Relaxed crystal structures

RbBaVS4 (P21/m), relaxed in r2SCAN+rVV10:
{"group": "P2_1/m", "cell": {"a": 6.642, "b": 6.748, "c": 9.319, "beta": 109.3}, "sites": [["Rb", "2e", 0.1688, 0.25, 0.4112], ["Ba", "2e", 0.2805, 0.25, 0.9693], ["V", "2e", 0.6753, 0.25, 0.7859], ["S", "2e", 0.8378, 0.25, 0.0308], ["S", "2e", 0.8963, 0.25, 0.6641], ["S", "4f", 0.528, 0.0026, 0.2685]]}

Rb2S5 (P212121), relaxed in r2SCAN+rVV10:
{"group": "P2_12_12_1", "cell": {"a": 6.551, "b": 6.833, "c": 17.374}, "sites": [["Rb", "4a", 0.0783, 0.2532, 0.1607], ["Rb", "4a", 0.1108, 0.4192, 0.5152], ["S", "4a", 0.05, 0.7567, 0.1574], ["S", "4a", 0.0585, 0.6121, 0.8042], ["S", "4a", 0.0711, 0.3705, 0.8771], ["S", "4a", 0.088, 0.9212, 0.5233], ["S", "4a", 0.25, 0.8285, 0.8486]]}

BaS3 (P-421m), relaxed in r2SCAN+rVV10:
{"group": "P-42_1m", "cell": {"a": 6.874, "c": 4.16}, "sites": [["Ba", "2a", 0, 0, 0], ["S", "2c", 0, 0.5, 0.2069], ["S", "4e", 0.1797, 0.6797, 0.4775]]}
